Relaxed structures from a DFT study of C at the Σ11 (332)[1-10] symmetric tilt grain boundary in bcc Mo

They can include metastable forms and reference structures, such as a clean host or a free molecule. Learned potentials proposed many of the starting structures, and made any amorphous part.

A periodic cell (CMo152), relaxed in r2SCAN with the first 24 atoms held:
153
Lattice="8.9117 5.225 0 -8.9117 5.225 0 0 0 25.9668" pbc="T T T"
Mo 0 1.098 0.653
Mo -4.456 6.323 0.653
Mo 0 6.323 0.653
Mo 4.456 6.323 0.653
Mo -6.684 4.911 0.96
Mo -2.228 4.911 0.96
Mo 2.228 4.911 0.96
Mo 6.684 4.911 0.96
Mo -4.456 3.46 1.868
Mo 0 3.46 1.868
Mo 4.456 3.46 1.868
Mo 0 8.685 1.868
Mo 0 0.848 24.099
Mo -4.456 6.073 24.099
Mo 0 6.073 24.099
Mo 4.456 6.073 24.099
Mo -2.228 2.299 25.007
Mo 2.228 2.299 25.007
Mo -2.228 7.524 25.007
Mo 2.228 7.524 25.007
Mo -4.456 3.711 25.314
Mo 0 3.711 25.314
Mo 4.456 3.711 25.314
Mo 0 8.936 25.314
Mo -2.226 2.014 2.448
Mo 2.228 2.019 2.436
Mo -2.228 7.246 2.445
Mo 2.226 7.24 2.444
Mo -0.007 0.572 3.146
Mo -4.444 5.797 3.138
Mo 0 5.796 3.151
Mo 4.459 5.8 3.152
Mo -6.682 4.375 3.771
Mo -2.215 4.377 3.772
Mo 2.227 4.389 3.776
Mo 6.688 4.389 3.789
Mo -4.452 2.941 4.481
Mo -0.002 2.948 4.495
Mo 4.465 2.954 4.483
Mo -0.008 8.166 4.487
Mo 2.236 1.526 5.082
Mo -2.217 6.747 5.135
Mo 2.218 6.731 5.138
Mo -2.22 1.526 5.158
Mo 0 0.086 5.813
Mo -4.406 5.292 5.763
Mo -0.005 5.295 5.824
Mo 4.446 5.317 5.814
Mo -2.229 3.879 6.489
Mo 2.221 3.883 6.49
Mo -2.219 9.132 6.502
Mo 2.222 9.066 6.457
Mo -4.425 7.707 7.133
Mo 0.013 2.436 7.216
Mo -0.012 7.683 7.168
Mo 4.434 7.671 7.152
Mo -6.489 6.163 7.626
Mo -2.229 6.263 7.834
Mo 2.192 6.229 7.853
Mo 6.634 6.246 7.859
Mo -4.447 4.814 8.483
Mo -0.05 4.845 8.524
Mo 4.423 4.829 8.49
Mo -0.004 10.105 8.528
C 1.081 1.52 8.942
Mo -2.345 3.443 9.214
Mo 2.153 3.353 9.213
Mo -2.251 8.611 9.202
Mo 2.195 8.613 9.186
Mo -4.474 7.197 9.793
Mo -0.032 7.233 9.839
Mo 4.388 7.195 9.829
Mo -0.421 2.083 10.074
Mo -6.77 5.815 10.549
Mo 6.551 5.705 10.636
Mo -2.277 5.782 10.597
Mo 2.188 5.753 10.572
Mo 4.374 4.274 11.044
Mo -4.519 4.3 11.065
Mo -0.07 4.394 11.113
Mo -0.059 9.529 11.121
Mo 2.196 8.162 12.025
Mo -2.277 8.094 12.131
Mo -4.521 6.702 12.293
Mo 4.401 6.711 12.333
Mo -0.003 1.454 12.403
Mo -0.004 6.737 12.366
Mo -2.253 2.846 12.594
Mo 2.213 2.874 12.571
Mo -4.439 4.212 13.602
Mo -0.005 4.206 13.634
Mo 4.447 4.226 13.587
Mo -0.017 9.404 13.654
Mo -6.683 5.602 14.04
Mo -2.23 5.664 14.042
Mo 6.675 5.633 14.055
Mo 2.216 5.665 14.058
Mo -4.46 7.091 14.805
Mo 4.454 7.083 14.841
Mo -0.006 1.85 14.87
Mo -0.008 7.074 14.871
Mo 2.235 8.486 15.447
Mo -2.232 3.262 15.472
Mo 2.23 3.257 15.463
Mo -2.245 8.487 15.457
Mo -4.458 4.704 16.144
Mo 4.452 4.699 16.143
Mo -0.005 4.699 16.163
Mo -0.002 9.921 16.163
Mo -6.679 6.104 16.79
Mo -2.241 6.11 16.794
Mo 2.228 6.106 16.799
Mo 6.676 6.104 16.8
Mo 0.001 2.309 17.497
Mo -4.46 7.534 17.481
Mo -0.002 7.531 17.494
Mo 4.456 7.534 17.487
Mo -2.231 3.727 18.146
Mo 2.227 3.729 18.144
Mo -2.235 8.951 18.147
Mo 2.229 8.952 18.145
Mo -4.458 5.149 18.819
Mo 4.455 5.148 18.82
Mo -0.004 5.152 18.826
Mo -0.001 10.372 18.821
Mo -2.231 1.346 19.493
Mo 2.227 1.347 19.493
Mo -2.231 6.573 19.489
Mo 2.226 6.575 19.49
Mo -4.461 2.765 20.158
Mo -0.002 2.765 20.159
Mo 4.453 2.765 20.157
Mo -0.002 7.992 20.161
Mo -6.685 4.192 20.838
Mo -2.23 4.191 20.838
Mo 2.227 4.19 20.837
Mo 6.682 4.191 20.838
Mo -0.003 0.382 21.484
Mo -4.458 5.607 21.482
Mo -0.003 5.607 21.483
Mo 4.453 5.606 21.483
Mo -2.229 1.81 22.191
Mo 2.228 1.811 22.19
Mo -2.229 7.036 22.19
Mo 2.227 7.034 22.19
Mo -4.458 3.213 22.824
Mo -0.002 3.213 22.825
Mo 4.454 3.212 22.825
Mo -0.002 8.437 22.824
Mo -6.685 4.655 23.518
Mo -2.23 4.656 23.519
Mo 2.226 4.655 23.52
Mo 6.682 4.656 23.52

A periodic cell (CMo151), relaxed in r2SCAN with the first 24 atoms held:
152
Lattice="8.9117 5.225 0 -8.9117 5.225 0 0 0 25.9668" pbc="T T T"
Mo 0 1.098 0.653
Mo -4.456 6.323 0.653
Mo 0 6.323 0.653
Mo 4.456 6.323 0.653
Mo -6.684 4.911 0.96
Mo -2.228 4.911 0.96
Mo 2.228 4.911 0.96
Mo 6.684 4.911 0.96
Mo -4.456 3.46 1.868
Mo 0 3.46 1.868
Mo 4.456 3.46 1.868
Mo 0 8.685 1.868
Mo 0 0.848 24.099
Mo -4.456 6.073 24.099
Mo 0 6.073 24.099
Mo 4.456 6.073 24.099
Mo -2.228 2.299 25.007
Mo 2.228 2.299 25.007
Mo -2.228 7.524 25.007
Mo 2.228 7.524 25.007
Mo -4.456 3.711 25.314
Mo 0 3.711 25.314
Mo 4.456 3.711 25.314
Mo 0 8.936 25.314
Mo -2.232 2.028 2.454
Mo 2.225 2.029 2.459
Mo -2.231 7.253 2.46
Mo 2.225 7.254 2.454
Mo -0.006 0.585 3.154
Mo -4.46 5.811 3.155
Mo -0.005 5.811 3.154
Mo 4.451 5.81 3.155
Mo -6.688 4.401 3.79
Mo -2.234 4.4 3.791
Mo 2.227 4.404 3.796
Mo 6.675 4.403 3.795
Mo -4.463 2.964 4.499
Mo -0.011 2.969 4.498
Mo 4.451 2.97 4.505
Mo -0.009 8.196 4.503
Mo 2.221 1.548 5.149
Mo -2.234 1.542 5.154
Mo -2.236 6.775 5.152
Mo 2.218 6.773 5.151
Mo -0.009 0.116 5.829
Mo -4.465 5.346 5.829
Mo -0.011 5.34 5.826
Mo 4.449 5.332 5.847
Mo -2.238 3.919 6.503
Mo 2.219 3.916 6.495
Mo 6.671 3.916 6.511
Mo 2.221 9.145 6.502
Mo -0.008 2.486 7.175
Mo -4.464 7.718 7.189
Mo -0.015 7.716 7.177
Mo 4.449 7.711 7.161
Mo 2.217 6.282 7.84
Mo -6.696 6.286 7.85
Mo -2.238 6.291 7.851
Mo 6.671 6.276 7.861
Mo -4.462 4.874 8.501
Mo -0.005 4.859 8.502
Mo 4.441 4.863 8.524
Mo -0.021 10.085 8.509
Mo -2.241 3.422 9.196
Mo 2.238 3.43 9.2
Mo 2.215 8.64 9.196
Mo -2.267 8.678 9.249
Mo -0.029 2 9.842
Mo 4.462 7.242 9.804
Mo -0.025 7.252 9.833
Mo -4.456 7.284 9.862
Mo -6.692 5.798 10.512
Mo -2.244 5.805 10.549
Mo 2.244 5.756 10.616
Mo 6.648 5.76 10.623
Mo -4.464 4.34 11.097
Mo -0.061 4.347 11.098
Mo -0.002 9.606 11.124
Mo 2.279 3.057 11.937
Mo -2.235 2.904 12.034
Mo 2.245 8.228 11.982
C 3.266 4.879 12.135
Mo 4.41 6.615 12.243
Mo -4.502 6.67 12.306
Mo 0.053 6.718 12.304
Mo 0.018 1.526 12.35
Mo -2.182 8.024 12.39
Mo 4.631 4.067 13.417
Mo -4.435 4.118 13.605
Mo 0.01 4.102 13.628
Mo 0.001 9.362 13.627
Mo -6.672 5.534 13.915
Mo 2.206 5.521 13.931
Mo -2.206 5.546 13.953
Mo 6.726 5.6 13.97
Mo -4.418 6.996 14.821
Mo -0.012 6.999 14.826
Mo 4.491 7.002 14.774
Mo 0.036 1.763 14.865
Mo -2.209 3.191 15.429
Mo 2.291 3.192 15.392
Mo -2.209 8.415 15.443
Mo 2.24 8.402 15.406
Mo -4.438 4.637 16.108
Mo 0.018 4.636 16.126
Mo 4.474 4.643 16.064
Mo 0.025 9.86 16.131
Mo 2.252 6.048 16.741
Mo -6.657 6.045 16.757
Mo -2.214 6.041 16.767
Mo 6.692 6.045 16.753
Mo -4.436 7.484 17.449
Mo 4.466 7.472 17.449
Mo 0.025 2.255 17.466
Mo 0.017 7.475 17.465
Mo -2.217 3.674 18.115
Mo 2.254 3.682 18.094
Mo -2.221 8.906 18.112
Mo 2.245 8.903 18.108
Mo -4.441 5.101 18.79
Mo 0.016 5.104 18.793
Mo 4.469 5.104 18.787
Mo 0.013 10.33 18.795
Mo -2.218 1.308 19.462
Mo -6.668 6.533 19.463
Mo -2.217 6.532 19.465
Mo 2.242 6.529 19.463
Mo -4.448 2.731 20.133
Mo 0.013 2.735 20.136
Mo 4.463 2.732 20.134
Mo 0.011 7.958 20.134
Mo -6.675 4.16 20.815
Mo -2.219 4.162 20.818
Mo 2.238 4.161 20.815
Mo 6.693 4.16 20.817
Mo 0.007 0.359 21.467
Mo -4.449 5.583 21.466
Mo 0.006 5.584 21.468
Mo 4.464 5.583 21.466
Mo -2.222 1.79 22.173
Mo 2.233 1.788 22.174
Mo -2.222 7.016 22.176
Mo 2.234 7.015 22.174
Mo -4.452 3.198 22.813
Mo 0.004 3.198 22.813
Mo 4.46 3.199 22.813
Mo 0.005 8.424 22.814
Mo -6.681 4.645 23.507
Mo -2.227 4.644 23.509
Mo 2.23 4.644 23.506
Mo 6.686 4.645 23.508

A periodic cell (CMo151), relaxed in r2SCAN with the first 24 atoms held:
152
Lattice="8.9117 5.225 0 -8.9117 5.225 0 0 0 25.9668" pbc="T T T"
Mo 0 1.098 0.653
Mo -4.456 6.323 0.653
Mo 0 6.323 0.653
Mo 4.456 6.323 0.653
Mo -6.684 4.911 0.96
Mo -2.228 4.911 0.96
Mo 2.228 4.911 0.96
Mo 6.684 4.911 0.96
Mo -4.456 3.46 1.868
Mo 0 3.46 1.868
Mo 4.456 3.46 1.868
Mo 0 8.685 1.868
Mo 0 0.848 24.099
Mo -4.456 6.073 24.099
Mo 0 6.073 24.099
Mo 4.456 6.073 24.099
Mo -2.228 2.299 25.007
Mo 2.228 2.299 25.007
Mo -2.228 7.524 25.007
Mo 2.228 7.524 25.007
Mo -4.456 3.711 25.314
Mo 0 3.711 25.314
Mo 4.456 3.711 25.314
Mo 0 8.936 25.314
Mo -2.228 2.013 2.456
Mo 2.234 2.016 2.462
Mo -2.229 7.241 2.466
Mo 2.231 7.237 2.456
Mo 0.004 0.567 3.158
Mo -4.454 5.793 3.161
Mo 0.007 5.791 3.156
Mo 4.461 5.789 3.158
Mo -6.678 4.375 3.793
Mo -2.222 4.373 3.791
Mo 2.234 4.372 3.798
Mo 6.693 4.376 3.793
Mo -4.452 2.944 4.501
Mo 0.009 2.936 4.5
Mo 4.458 2.934 4.516
Mo 0.009 8.163 4.497
Mo -2.215 6.733 5.145
Mo -2.217 1.509 5.156
Mo 2.236 1.506 5.159
Mo 2.24 6.734 5.155
Mo 0.015 0.073 5.837
Mo -4.446 5.302 5.84
Mo 0.009 5.293 5.829
Mo 4.47 5.299 5.818
Mo -2.215 3.864 6.499
Mo 2.241 3.858 6.507
Mo -2.217 9.083 6.494
Mo 2.235 9.097 6.503
Mo 0.024 2.429 7.18
Mo -4.441 7.659 7.176
Mo 0.013 7.654 7.169
Mo 4.469 7.672 7.172
Mo -2.231 6.213 7.85
Mo 2.245 6.217 7.846
Mo -6.644 6.234 7.902
Mo 6.702 6.212 7.861
Mo -4.447 4.825 8.51
Mo 0.027 4.774 8.498
Mo 4.461 4.802 8.454
Mo 0.013 10.024 8.496
Mo -2.212 3.337 9.183
Mo 2.257 8.574 9.203
Mo 2.264 3.339 9.272
Mo -2.233 8.519 9.269
Mo 0.012 1.93 9.838
Mo 0.073 7.139 9.795
Mo 4.463 7.12 9.816
Mo -2.257 5.805 10.529
Mo 2.237 5.669 10.609
Mo 6.675 5.713 10.587
Mo -6.719 5.639 10.672
C -3.275 7.584 10.77
Mo 4.482 4.071 10.888
Mo -4.419 4.182 11.014
Mo -0.007 9.469 11.015
Mo 0 4.256 11.055
Mo -4.609 6.662 12.013
Mo -2.235 2.879 12.127
Mo -0.041 1.467 12.321
Mo -0.033 6.677 12.289
Mo 4.46 6.669 12.299
Mo 2.224 8.052 12.505
Mo 2.156 2.878 12.567
Mo -2.2 8.106 12.588
Mo -4.511 4.263 13.544
Mo 4.407 4.265 13.454
Mo -0.029 4.246 13.587
Mo 0.004 9.475 13.556
Mo -2.292 5.653 13.996
Mo -6.705 5.685 14.058
Mo 2.2 5.69 14.057
Mo 6.667 5.675 14.058
Mo -4.477 7.125 14.703
Mo -0.026 1.89 14.812
Mo -0.025 7.113 14.797
Mo 4.438 7.12 14.78
Mo -2.261 3.289 15.408
Mo 2.225 3.289 15.418
Mo -2.264 8.511 15.408
Mo 2.206 8.513 15.432
Mo -4.476 4.731 16.105
Mo -0.026 4.727 16.125
Mo 4.437 4.716 16.096
Mo -0.019 9.943 16.127
Mo -2.262 6.133 16.742
Mo -6.692 6.136 16.756
Mo 2.214 6.133 16.765
Mo 6.658 6.131 16.766
Mo -4.472 7.557 17.444
Mo -0.018 2.332 17.459
Mo -0.024 7.558 17.456
Mo 4.439 7.554 17.45
Mo 2.215 3.747 18.114
Mo -2.247 3.751 18.116
Mo -2.249 8.972 18.113
Mo 2.213 8.973 18.12
Mo -4.472 5.168 18.789
Mo -0.018 5.171 18.792
Mo 4.44 5.167 18.79
Mo -0.013 10.396 18.795
Mo -2.244 1.366 19.467
Mo 2.215 1.367 19.467
Mo -2.245 6.589 19.466
Mo 2.214 6.591 19.468
Mo -4.466 2.781 20.135
Mo -0.015 2.781 20.137
Mo 4.442 2.78 20.134
Mo -0.014 8.005 20.137
Mo -6.696 4.205 20.82
Mo -2.239 4.205 20.818
Mo 2.217 4.205 20.817
Mo 6.672 4.203 20.814
Mo -0.011 0.393 21.47
Mo -4.467 5.617 21.467
Mo -0.011 5.618 21.468
Mo 4.444 5.617 21.47
Mo -2.235 1.818 22.174
Mo 2.221 1.82 22.174
Mo -2.236 7.045 22.174
Mo 2.222 7.045 22.175
Mo -4.463 3.219 22.814
Mo -0.007 3.219 22.814
Mo 4.45 3.218 22.813
Mo -0.009 8.444 22.815
Mo -6.688 4.66 23.508
Mo -2.232 4.66 23.507
Mo 2.224 4.659 23.509
Mo 6.68 4.661 23.51

A periodic cell (Mo152), relaxed in r2SCAN with the first 24 atoms held:
152
Lattice="8.9117 5.225 0 -8.9117 5.225 0 0 0 25.9668" pbc="T T T"
Mo 0 1.098 0.653
Mo -4.456 6.323 0.653
Mo 0 6.323 0.653
Mo 4.456 6.323 0.653
Mo -6.684 4.911 0.96
Mo -2.228 4.911 0.96
Mo 2.228 4.911 0.96
Mo 6.684 4.911 0.96
Mo -4.456 3.46 1.868
Mo 0 3.46 1.868
Mo 4.456 3.46 1.868
Mo 0 8.685 1.868
Mo 0 0.848 24.099
Mo -4.456 6.073 24.099
Mo 0 6.073 24.099
Mo 4.456 6.073 24.099
Mo -2.228 2.299 25.007
Mo 2.228 2.299 25.007
Mo -2.228 7.524 25.007
Mo 2.228 7.524 25.007
Mo -4.456 3.711 25.314
Mo 0 3.711 25.314
Mo 4.456 3.711 25.314
Mo 0 8.936 25.314
Mo -2.229 2.013 2.451
Mo 2.226 2.013 2.45
Mo -2.229 7.238 2.452
Mo 2.227 7.237 2.451
Mo 0 0.568 3.154
Mo -4.456 5.793 3.153
Mo 0 5.793 3.153
Mo 4.456 5.793 3.154
Mo -6.683 4.374 3.787
Mo -2.227 4.374 3.787
Mo 2.228 4.374 3.788
Mo 6.685 4.376 3.786
Mo -4.459 2.939 4.493
Mo 0 2.939 4.493
Mo 4.453 2.94 4.493
Mo -0.001 8.164 4.493
Mo -2.226 1.508 5.147
Mo 2.229 1.508 5.148
Mo -2.226 6.735 5.148
Mo 2.229 6.733 5.148
Mo -0.001 0.073 5.82
Mo -4.455 5.298 5.82
Mo 0 5.299 5.82
Mo 4.457 5.298 5.821
Mo -2.228 3.867 6.494
Mo 2.227 3.868 6.495
Mo -2.228 9.091 6.492
Mo 2.229 9.093 6.495
Mo 0.002 2.435 7.162
Mo -4.455 7.66 7.161
Mo 0.004 7.66 7.161
Mo 4.458 7.66 7.162
Mo -6.685 6.221 7.853
Mo -2.228 6.221 7.852
Mo 2.23 6.221 7.853
Mo 6.684 6.221 7.854
Mo -4.454 4.799 8.489
Mo 0 4.799 8.489
Mo 4.457 4.801 8.489
Mo 0.002 10.026 8.489
Mo -2.225 3.351 9.192
Mo 2.225 3.359 9.201
Mo -2.226 8.584 9.198
Mo 2.234 8.585 9.202
Mo 0.003 1.937 9.824
Mo -4.46 7.163 9.81
Mo 0.004 7.163 9.81
Mo 4.455 7.163 9.824
Mo -6.682 5.686 10.597
Mo -2.227 5.713 10.578
Mo 2.229 5.686 10.597
Mo 6.685 5.688 10.588
Mo -4.444 4.249 11.037
Mo -0.006 4.25 11.037
Mo 4.456 4.249 11.024
Mo 0.004 9.475 11.024
Mo -2.222 2.849 12.171
Mo -0.003 1.454 12.314
Mo -4.456 6.681 12.291
Mo 0.004 6.681 12.291
Mo 4.462 6.678 12.314
Mo 2.23 2.836 12.536
Mo -2.222 8.057 12.498
Mo 2.237 8.06 12.535
Mo -4.467 4.234 13.575
Mo 0.021 4.233 13.575
Mo 4.463 4.231 13.564
Mo 0.004 9.455 13.564
Mo -2.223 5.641 14.042
Mo -6.682 5.673 14.067
Mo 2.236 5.673 14.067
Mo 6.689 5.666 14.06
Mo -0.001 1.882 14.806
Mo -4.444 7.105 14.795
Mo -0.003 7.105 14.796
Mo 4.465 7.107 14.805
Mo -2.224 3.283 15.419
Mo 2.238 3.28 15.438
Mo -2.223 8.502 15.431
Mo 2.226 8.505 15.439
Mo -4.452 4.715 16.133
Mo 0.005 4.715 16.133
Mo 4.461 4.713 16.134
Mo 0.004 9.938 16.134
Mo -6.68 6.124 16.774
Mo -2.225 6.12 16.774
Mo 2.231 6.124 16.775
Mo 6.686 6.122 16.778
Mo 0.002 2.325 17.466
Mo -4.449 7.55 17.466
Mo 0 7.549 17.466
Mo 4.46 7.55 17.466
Mo -2.225 3.741 18.128
Mo 2.231 3.74 18.131
Mo -2.224 8.967 18.128
Mo 2.229 8.965 18.131
Mo -4.454 5.162 18.805
Mo 0.003 5.162 18.805
Mo 4.457 5.163 18.807
Mo 0.004 10.388 18.806
Mo -2.227 1.36 19.477
Mo 2.23 1.36 19.478
Mo -2.227 6.582 19.478
Mo 2.23 6.585 19.478
Mo -4.453 2.776 20.146
Mo -0.001 2.776 20.146
Mo 4.458 2.776 20.145
Mo 0 8 20.146
Mo -6.683 4.2 20.827
Mo -2.227 4.2 20.825
Mo 2.229 4.2 20.828
Mo 6.686 4.199 20.825
Mo 0 0.389 21.475
Mo -4.457 5.613 21.475
Mo 0 5.614 21.474
Mo 4.455 5.613 21.475
Mo -2.227 1.815 22.181
Mo 2.229 1.816 22.18
Mo -2.227 7.041 22.181
Mo 2.229 7.042 22.181
Mo -4.456 3.216 22.818
Mo -0.001 3.217 22.818
Mo 4.456 3.216 22.819
Mo -0.001 8.441 22.819
Mo -6.685 4.659 23.513
Mo -2.228 4.659 23.512
Mo 2.227 4.659 23.513
Mo 6.683 4.659 23.513

A periodic cell (CMo151), relaxed in r2SCAN with the first 24 atoms held:
152
Lattice="8.9117 5.225 0 -8.9117 5.225 0 0 0 25.9668" pbc="T T T"
Mo 0 1.098 0.653
Mo -4.456 6.323 0.653
Mo 0 6.323 0.653
Mo 4.456 6.323 0.653
Mo -6.684 4.911 0.96
Mo -2.228 4.911 0.96
Mo 2.228 4.911 0.96
Mo 6.684 4.911 0.96
Mo -4.456 3.46 1.868
Mo 0 3.46 1.868
Mo 4.456 3.46 1.868
Mo 0 8.685 1.868
Mo 0 0.848 24.099
Mo -4.456 6.073 24.099
Mo 0 6.073 24.099
Mo 4.456 6.073 24.099
Mo -2.228 2.299 25.007
Mo 2.228 2.299 25.007
Mo -2.228 7.524 25.007
Mo 2.228 7.524 25.007
Mo -4.456 3.711 25.314
Mo 0 3.711 25.314
Mo 4.456 3.711 25.314
Mo 0 8.936 25.314
Mo -2.23 2.028 2.465
Mo 2.228 2.03 2.465
Mo -2.23 7.254 2.465
Mo 2.227 7.253 2.466
Mo 0.002 0.585 3.16
Mo -4.457 5.811 3.16
Mo -0.001 5.81 3.16
Mo 4.455 5.807 3.159
Mo -6.684 4.401 3.798
Mo -2.228 4.401 3.799
Mo 2.227 4.397 3.799
Mo 6.685 4.398 3.8
Mo -4.455 2.969 4.508
Mo 0.001 2.967 4.507
Mo 4.455 2.968 4.507
Mo -0.002 8.193 4.507
Mo -2.225 1.543 5.158
Mo 2.236 1.544 5.168
Mo -2.232 6.769 5.166
Mo 2.229 6.769 5.159
Mo 0.005 0.114 5.845
Mo -4.455 5.34 5.844
Mo -0.002 5.341 5.845
Mo 4.456 5.332 5.838
Mo -2.228 3.914 6.511
Mo 2.231 3.907 6.513
Mo -2.227 9.132 6.514
Mo 2.231 9.138 6.511
Mo 0.011 2.486 7.185
Mo -4.452 7.705 7.213
Mo -0.006 7.71 7.184
Mo 4.46 7.714 7.182
Mo -6.656 6.286 7.886
Mo -2.252 6.287 7.886
Mo 2.234 6.277 7.868
Mo 6.681 6.276 7.866
Mo 4.459 4.839 8.504
Mo -4.453 4.873 8.535
Mo 0.005 4.851 8.508
Mo 0.003 10.076 8.51
Mo -2.22 3.425 9.215
Mo 2.228 8.648 9.214
Mo 2.255 3.415 9.254
Mo -2.247 8.64 9.256
Mo 0.014 1.999 9.848
Mo -0.008 7.225 9.848
Mo 4.462 7.278 9.85
Mo -4.452 7.232 10.094
Mo -6.673 5.782 10.578
Mo -2.23 5.779 10.577
Mo 2.234 5.792 10.551
Mo 6.686 5.793 10.55
Mo 0.03 4.338 11.106
Mo -4.452 4.43 11.148
Mo 4.46 4.494 11.092
Mo -0.019 9.563 11.109
Mo -2.195 2.955 12.022
Mo 2.2 8.178 12.015
Mo 2.374 2.727 12.235
Mo -2.363 7.958 12.235
Mo -0.031 1.463 12.328
Mo 0.032 6.689 12.326
Mo 4.459 6.819 12.345
C -4.451 7.796 12.285
Mo -4.459 4.081 13.612
Mo 0.065 4.11 13.61
Mo 4.457 4.316 13.621
Mo -0.065 9.335 13.614
Mo -6.675 5.504 13.853
Mo -2.237 5.499 13.857
Mo 2.216 5.617 13.999
Mo 6.694 5.618 13.998
Mo -4.455 7.007 14.416
Mo 0.018 1.766 14.826
Mo -0.02 6.991 14.825
Mo 4.455 7.01 14.885
Mo -2.212 3.2 15.414
Mo 2.276 3.179 15.37
Mo -2.276 8.404 15.369
Mo 2.211 8.424 15.415
Mo -0.008 4.64 16.108
Mo 4.456 4.622 16.123
Mo -4.456 4.668 16.088
Mo 0.009 9.866 16.108
Mo -6.642 6.064 16.693
Mo -2.27 6.064 16.693
Mo 2.221 6.048 16.76
Mo 6.688 6.047 16.761
Mo 0.015 2.259 17.448
Mo -4.455 7.478 17.404
Mo -0.016 7.484 17.448
Mo 4.457 7.486 17.463
Mo -2.229 3.684 18.102
Mo 2.229 3.676 18.097
Mo -2.23 8.902 18.096
Mo 2.226 8.91 18.102
Mo -4.456 5.113 18.761
Mo -0.009 5.111 18.773
Mo 4.455 5.1 18.788
Mo 0.011 10.335 18.774
Mo 2.236 1.311 19.443
Mo -2.238 6.535 19.445
Mo -2.225 1.313 19.457
Mo 2.225 6.538 19.456
Mo -4.456 2.738 20.132
Mo -0.001 2.735 20.128
Mo 4.455 2.731 20.119
Mo -0.002 7.961 20.128
Mo -6.682 4.167 20.805
Mo -2.229 4.168 20.805
Mo 2.225 4.161 20.806
Mo 6.686 4.161 20.805
Mo 0.002 0.362 21.459
Mo -4.458 5.588 21.458
Mo -0.004 5.587 21.457
Mo 4.454 5.582 21.461
Mo -2.227 1.791 22.17
Mo 2.23 1.793 22.165
Mo -2.229 7.018 22.165
Mo 2.228 7.016 22.17
Mo -4.456 3.201 22.807
Mo -0.002 3.2 22.809
Mo 4.455 3.199 22.809
Mo 0 8.425 22.809
Mo -6.685 4.646 23.504
Mo -2.229 4.647 23.504
Mo 2.227 4.645 23.504
Mo 6.683 4.645 23.505
